Relaxed structures from a DFT study of HCl adsorbed on Si-terminated tetragonal MoSi2(112) precovered with 9.7 F per nm²

They can include metastable forms and reference structures, such as a clean host or a free molecule. Learned potentials proposed many of the starting structures, and made any amorphous part.

A slab (ClF12HMo24Si60), relaxed in rev-vdW-DF2 with the first 48 atoms held:
98
Lattice="12.8556 0 0 -3.222 9.6417 0 0 0 25" pbc="T T F"
Si 3.178 3.18 6
Si 9.606 3.18 6
Si -0.039 6.394 6
Si 6.389 6.394 6
Si 3.172 9.608 6
Si 9.6 9.608 6
Si 5.609 2.397 6.673
Si 12.036 2.397 6.673
Si 2.392 5.611 6.673
Si 8.82 5.611 6.673
Si -0.825 8.825 6.673
Si 5.603 8.825 6.673
Mo 1.581 1.583 7.321
Mo 8.009 1.583 7.321
Mo 4.793 4.797 7.321
Mo 11.22 4.797 7.321
Mo 1.576 8.011 7.321
Mo 8.004 8.011 7.321
Si 3.982 0.769 7.968
Si 10.41 0.769 7.968
Si 0.765 3.983 7.968
Si 7.193 3.983 7.968
Si 3.977 7.197 7.968
Si 10.404 7.197 7.968
Si 3.196 3.199 8.641
Si 9.624 3.199 8.641
Si -0.02 6.413 8.641
Si 6.407 6.413 8.641
Si 3.191 9.627 8.641
Si 9.619 9.627 8.641
Mo 5.597 2.385 9.289
Mo 12.024 2.385 9.289
Mo 2.38 5.599 9.289
Mo 8.808 5.599 9.289
Mo -0.836 8.813 9.289
Mo 5.591 8.813 9.289
Si 1.57 1.571 9.937
Si 7.997 1.571 9.937
Si 4.781 4.785 9.937
Si 11.209 4.785 9.937
Si 1.564 7.999 9.937
Si 7.992 7.999 9.937
Si 4 0.787 10.609
Si 10.428 0.787 10.609
Si 0.784 4.001 10.609
Si 7.212 4.001 10.609
Si 3.995 7.215 10.609
Si 10.423 7.215 10.609
Mo 9.592 3.174 11.192
Mo 6.385 6.403 11.216
Mo 9.601 9.59 11.194
Mo 3.198 3.19 11.261
Mo -0.012 6.421 11.289
Mo 3.192 9.631 11.251
Si 5.625 2.393 11.875
Si 12.049 2.386 11.94
Si 2.376 5.614 11.876
Si 5.62 8.844 11.862
Si 8.807 5.609 11.951
Si -0.836 8.833 11.976
Si 1.628 8.065 12.578
Si 1.56 1.561 12.738
Si 11.134 4.695 12.696
Si 4.796 4.785 12.739
Si 7.998 8.012 12.732
Si 8.018 1.58 12.768
Mo 4.008 7.227 13.119
Mo 4.059 0.83 13.153
Mo 10.448 0.811 13.153
Mo 0.829 4.023 13.166
Mo 7.215 4.024 13.174
Mo -2.405 7.249 13.207
Si 12.848 0.008 13.727
Si 3.207 3.135 13.815
Si 9.619 3.198 13.785
Si -0.195 6.151 13.809
Si 6.359 6.432 13.756
Si 3.164 9.543 13.857
Si 2.712 5.469 14.436
Si 5.77 2.437 14.488
Si 5.724 8.879 14.473
F 3.016 0.041 15.091
F -0.216 2.99 15.092
F 9.364 6.165 15.108
Si -1.15 8.311 15.083
Si 11.525 1.737 15.324
Si 8.098 5.068 15.346
F 0.276 7.29 15.368
F 5.64 2.354 16.099
F 2.594 5.553 16.059
F 5.69 8.778 16.081
F 7.108 5.999 16.249
F 12.434 0.752 16.252
F 10.591 2.349 16.471
F 8.679 4.131 16.505
F -1.726 8.278 16.56
H 2.683 7.684 16.983
Cl 2.508 8.968 17.039

A slab (ClF12HMo24Si60), relaxed in rev-vdW-DF2 with the first 48 atoms held:
98
Lattice="12.8556 0 0 -3.222 9.6417 0 0 0 25" pbc="T T F"
Si 3.178 3.18 6
Si 9.606 3.18 6
Si -0.039 6.394 6
Si 6.389 6.394 6
Si 3.172 9.608 6
Si 9.6 9.608 6
Si 5.609 2.397 6.673
Si 12.036 2.397 6.673
Si 2.392 5.611 6.673
Si 8.82 5.611 6.673
Si -0.825 8.825 6.673
Si 5.603 8.825 6.673
Mo 1.581 1.583 7.321
Mo 8.009 1.583 7.321
Mo 4.793 4.797 7.321
Mo 11.22 4.797 7.321
Mo 1.576 8.011 7.321
Mo 8.004 8.011 7.321
Si 3.982 0.769 7.968
Si 10.41 0.769 7.968
Si 0.765 3.983 7.968
Si 7.193 3.983 7.968
Si 3.977 7.197 7.968
Si 10.404 7.197 7.968
Si 3.196 3.199 8.641
Si 9.624 3.199 8.641
Si -0.02 6.413 8.641
Si 6.407 6.413 8.641
Si 3.191 9.627 8.641
Si 9.619 9.627 8.641
Mo 5.597 2.385 9.289
Mo 12.024 2.385 9.289
Mo 2.38 5.599 9.289
Mo 8.808 5.599 9.289
Mo -0.836 8.813 9.289
Mo 5.591 8.813 9.289
Si 1.57 1.571 9.937
Si 7.997 1.571 9.937
Si 4.781 4.785 9.937
Si 11.209 4.785 9.937
Si 1.564 7.999 9.937
Si 7.992 7.999 9.937
Si 4 0.787 10.609
Si 10.428 0.787 10.609
Si 0.784 4.001 10.609
Si 7.212 4.001 10.609
Si 3.995 7.215 10.609
Si 10.423 7.215 10.609
Mo 9.603 3.172 11.233
Mo 6.38 6.395 11.219
Mo 3.2 3.191 11.251
Mo -0.02 6.412 11.292
Mo 3.177 9.628 11.25
Mo 9.631 9.615 11.299
Si 5.62 2.39 11.873
Si 2.377 5.616 11.877
Si 8.79 5.606 11.95
Si 5.587 8.825 11.851
Si 12.039 2.369 11.969
Si -0.839 8.817 12.016
Si 1.638 1.629 12.526
Si 11.167 4.731 12.596
Si 1.623 8.057 12.577
Si 4.781 4.779 12.741
Si 7.934 7.94 12.675
Si 7.991 1.563 12.768
Mo 10.413 0.769 13.127
Mo 0.833 4.016 13.149
Mo 3.992 7.213 13.118
Mo 4.048 0.828 13.154
Mo 7.196 4.016 13.183
Mo -2.414 7.242 13.231
Si 3.186 3.116 13.822
Si 9.553 3.283 13.77
Si -0.2 6.122 13.81
Si 6.34 6.409 13.785
Si 3.161 9.535 13.863
Si 9.383 9.462 13.877
Si 2.736 5.439 14.443
Si 5.742 2.429 14.492
Si 5.699 8.841 14.47
Si 11.243 2.101 14.98
F -0.26 3.089 15.044
F 9.325 6.127 15.149
Si -1.095 8.257 15.11
F -0.16 9.634 15.091
F 0.518 0.596 15.154
Si 8.09 4.995 15.377
F 0.327 7.251 15.368
F 5.621 2.351 16.105
F 2.61 5.513 16.066
F 5.691 8.758 16.081
F 7.108 5.832 16.362
F 10.994 1.923 16.54
F 8.768 4.014 16.466
F -1.644 8.194 16.599
H 2.727 7.66 16.991
Cl 2.533 8.941 17.071

A slab (ClF12HMo24Si60), relaxed in rev-vdW-DF2 with the first 48 atoms held:
98
Lattice="12.8556 0 0 -3.222 9.6417 0 0 0 25" pbc="T T F"
Si 3.178 3.18 6
Si 9.606 3.18 6
Si -0.039 6.394 6
Si 6.389 6.394 6
Si 3.172 9.608 6
Si 9.6 9.608 6
Si 5.609 2.397 6.673
Si 12.036 2.397 6.673
Si 2.392 5.611 6.673
Si 8.82 5.611 6.673
Si -0.825 8.825 6.673
Si 5.603 8.825 6.673
Mo 1.581 1.583 7.321
Mo 8.009 1.583 7.321
Mo 4.793 4.797 7.321
Mo 11.22 4.797 7.321
Mo 1.576 8.011 7.321
Mo 8.004 8.011 7.321
Si 3.982 0.769 7.968
Si 10.41 0.769 7.968
Si 0.765 3.983 7.968
Si 7.193 3.983 7.968
Si 3.977 7.197 7.968
Si 10.404 7.197 7.968
Si 3.196 3.199 8.641
Si 9.624 3.199 8.641
Si -0.02 6.413 8.641
Si 6.407 6.413 8.641
Si 3.191 9.627 8.641
Si 9.619 9.627 8.641
Mo 5.597 2.385 9.289
Mo 12.024 2.385 9.289
Mo 2.38 5.599 9.289
Mo 8.808 5.599 9.289
Mo -0.836 8.813 9.289
Mo 5.591 8.813 9.289
Si 1.57 1.571 9.937
Si 7.997 1.571 9.937
Si 4.781 4.785 9.937
Si 11.209 4.785 9.937
Si 1.564 7.999 9.937
Si 7.992 7.999 9.937
Si 4 0.787 10.609
Si 10.428 0.787 10.609
Si 0.784 4.001 10.609
Si 7.212 4.001 10.609
Si 3.995 7.215 10.609
Si 10.423 7.215 10.609
Mo 9.606 3.178 11.228
Mo -0.033 6.392 11.224
Mo 6.387 6.397 11.216
Mo 3.201 3.201 11.252
Mo 3.171 9.623 11.261
Mo 9.626 9.621 11.278
Si 2.386 5.623 11.849
Si 5.613 2.388 11.88
Si 5.593 8.828 11.85
Si 12.034 2.385 11.961
Si 8.813 5.609 11.963
Si -0.847 8.813 12.01
Si 1.649 1.639 12.519
Si 11.221 4.796 12.654
Si 7.951 7.948 12.671
Si 1.57 8.009 12.729
Si 8 1.575 12.766
Si 4.777 4.792 12.754
Mo 10.424 0.777 13.127
Mo 0.822 4.022 13.142
Mo 3.998 7.215 13.111
Mo 4.035 0.817 13.17
Mo 7.199 4.019 13.177
Mo -2.401 7.252 13.242
Si -0.019 6.308 13.742
Si 3.153 3.145 13.827
Si 9.573 3.312 13.755
Si 6.347 6.415 13.779
Si 9.426 9.481 13.859
Si 3.172 9.56 13.865
Si 2.548 5.595 14.432
Si 5.695 2.469 14.489
Si 5.698 8.853 14.47
F 0.63 0.809 14.937
Si 11.272 2.113 14.97
F -0.276 3.176 15.011
F -0.16 9.478 15.111
F 9.317 6.111 15.171
Si 8.083 4.978 15.386
Si -1.172 8.163 15.354
F 5.594 2.404 16.102
F 2.47 5.635 16.056
F 5.703 8.769 16.079
F -0.14 7.186 16.166
F 7.089 5.803 16.365
F 11.062 1.938 16.534
F 8.754 3.983 16.465
F -2.117 8.555 16.583
H 2.493 7.717 16.965
Cl 2.525 9.013 17.012

A slab (ClF12HMo24Si60), relaxed in rev-vdW-DF2 with the first 48 atoms held:
98
Lattice="12.8556 0 0 -3.222 9.6417 0 0 0 25" pbc="T T F"
Si 3.178 3.18 6
Si 9.606 3.18 6
Si -0.039 6.394 6
Si 6.389 6.394 6
Si 3.172 9.608 6
Si 9.6 9.608 6
Si 5.609 2.397 6.673
Si 12.036 2.397 6.673
Si 2.392 5.611 6.673
Si 8.82 5.611 6.673
Si -0.825 8.825 6.673
Si 5.603 8.825 6.673
Mo 1.581 1.583 7.321
Mo 8.009 1.583 7.321
Mo 4.793 4.797 7.321
Mo 11.22 4.797 7.321
Mo 1.576 8.011 7.321
Mo 8.004 8.011 7.321
Si 3.982 0.769 7.968
Si 10.41 0.769 7.968
Si 0.765 3.983 7.968
Si 7.193 3.983 7.968
Si 3.977 7.197 7.968
Si 10.404 7.197 7.968
Si 3.196 3.199 8.641
Si 9.624 3.199 8.641
Si -0.02 6.413 8.641
Si 6.407 6.413 8.641
Si 3.191 9.627 8.641
Si 9.619 9.627 8.641
Mo 5.597 2.385 9.289
Mo 12.024 2.385 9.289
Mo 2.38 5.599 9.289
Mo 8.808 5.599 9.289
Mo -0.836 8.813 9.289
Mo 5.591 8.813 9.289
Si 1.57 1.571 9.937
Si 7.997 1.571 9.937
Si 4.781 4.785 9.937
Si 11.209 4.785 9.937
Si 1.564 7.999 9.937
Si 7.992 7.999 9.937
Si 4 0.787 10.609
Si 10.428 0.787 10.609
Si 0.784 4.001 10.609
Si 7.212 4.001 10.609
Si 3.995 7.215 10.609
Si 10.423 7.215 10.609
Mo 3.2 3.192 11.249
Mo 9.602 3.172 11.234
Mo 6.379 6.395 11.223
Mo 3.177 9.628 11.25
Mo -0.021 6.411 11.294
Mo 9.631 9.613 11.299
Si 5.621 2.393 11.872
Si 2.375 5.615 11.881
Si 5.587 8.822 11.852
Si 12.037 2.366 11.963
Si 8.791 5.607 11.952
Si -0.837 8.816 12.018
Si 1.638 1.627 12.521
Si 11.163 4.727 12.595
Si 1.618 8.057 12.571
Si 4.783 4.783 12.739
Si 7.936 7.938 12.675
Si 7.993 1.568 12.765
Mo 4.048 0.834 13.149
Mo 10.409 0.766 13.125
Mo 0.833 4.008 13.146
Mo 3.985 7.211 13.126
Mo 7.199 4.019 13.186
Mo -2.406 7.244 13.238
Si 3.188 3.124 13.816
Si 9.558 3.28 13.775
Si -0.211 6.104 13.82
Si 6.336 6.415 13.793
Si 3.158 9.545 13.836
Si 9.381 9.457 13.879
Si 5.73 2.447 14.494
Si 2.721 5.441 14.455
Si 5.677 8.858 14.473
Si 11.256 2.088 14.974
F -0.23 3.052 15.004
F 3.043 0.066 15.08
F 9.336 6.146 15.138
Si -1.046 8.279 15.106
F 0.491 0.588 15.168
F 0.416 7.386 15.343
Si 8.105 5.01 15.374
F 5.616 2.336 16.104
F 2.534 5.436 16.074
F 5.619 8.798 16.084
F 7.126 5.848 16.36
F 11.016 1.904 16.533
F 8.794 4.039 16.465
F -1.613 8.236 16.588
Cl -0.74 5.105 17.335
H 0.551 5.186 17.25

A slab (ClF12HMo24Si60), relaxed in rev-vdW-DF2 with the first 48 atoms held:
98
Lattice="12.8556 0 0 -3.222 9.6417 0 0 0 25" pbc="T T F"
Si 3.178 3.18 6
Si 9.606 3.18 6
Si -0.039 6.394 6
Si 6.389 6.394 6
Si 3.172 9.608 6
Si 9.6 9.608 6
Si 5.609 2.397 6.673
Si 12.036 2.397 6.673
Si 2.392 5.611 6.673
Si 8.82 5.611 6.673
Si -0.825 8.825 6.673
Si 5.603 8.825 6.673
Mo 1.581 1.583 7.321
Mo 8.009 1.583 7.321
Mo 4.793 4.797 7.321
Mo 11.22 4.797 7.321
Mo 1.576 8.011 7.321
Mo 8.004 8.011 7.321
Si 3.982 0.769 7.968
Si 10.41 0.769 7.968
Si 0.765 3.983 7.968
Si 7.193 3.983 7.968
Si 3.977 7.197 7.968
Si 10.404 7.197 7.968
Si 3.196 3.199 8.641
Si 9.624 3.199 8.641
Si -0.02 6.413 8.641
Si 6.407 6.413 8.641
Si 3.191 9.627 8.641
Si 9.619 9.627 8.641
Mo 5.597 2.385 9.289
Mo 12.024 2.385 9.289
Mo 2.38 5.599 9.289
Mo 8.808 5.599 9.289
Mo -0.836 8.813 9.289
Mo 5.591 8.813 9.289
Si 1.57 1.571 9.937
Si 7.997 1.571 9.937
Si 4.781 4.785 9.937
Si 11.209 4.785 9.937
Si 1.564 7.999 9.937
Si 7.992 7.999 9.937
Si 4 0.787 10.609
Si 10.428 0.787 10.609
Si 0.784 4.001 10.609
Si 7.212 4.001 10.609
Si 3.995 7.215 10.609
Si 10.423 7.215 10.609
Mo 3.201 3.2 11.25
Mo 9.605 3.177 11.23
Mo -0.034 6.392 11.224
Mo 6.388 6.398 11.218
Mo 3.173 9.624 11.259
Mo 9.626 9.62 11.277
Si 5.594 8.826 11.85
Si 5.61 2.393 11.879
Si 2.387 5.619 11.852
Si 12.035 2.384 11.962
Si 8.813 5.609 11.964
Si -0.847 8.815 12.011
Si 1.653 1.64 12.52
Si 11.224 4.797 12.653
Si 7.951 7.946 12.668
Si 1.567 8.006 12.721
Si 8.002 1.581 12.76
Si 4.771 4.788 12.763
Mo 10.423 0.774 13.128
Mo 0.823 4.019 13.14
Mo 3.995 7.213 13.112
Mo 4.039 0.819 13.167
Mo 7.197 4.021 13.178
Mo -2.397 7.253 13.251
Si -0.012 6.303 13.744
Si 9.569 3.318 13.757
Si 6.344 6.418 13.782
Si 3.176 9.566 13.832
Si 3.143 3.134 13.851
Si 9.422 9.479 13.854
Si 2.558 5.586 14.443
Si 5.684 2.482 14.491
Si 5.691 8.855 14.47
F 0.639 0.812 14.921
Si 11.264 2.121 14.965
F -0.282 3.177 15.001
F -0.116 9.464 15.11
F 9.315 6.111 15.178
Si 8.08 4.979 15.389
Si -1.151 8.158 15.352
F 5.635 2.377 16.101
F 2.496 5.603 16.055
F 5.636 8.793 16.08
F -0.139 7.181 16.18
F 7.086 5.806 16.368
F 11.075 1.932 16.532
F 8.749 3.983 16.468
F -2.046 8.639 16.6
H 1.879 1.414 16.985
Cl 2.364 2.614 17.032
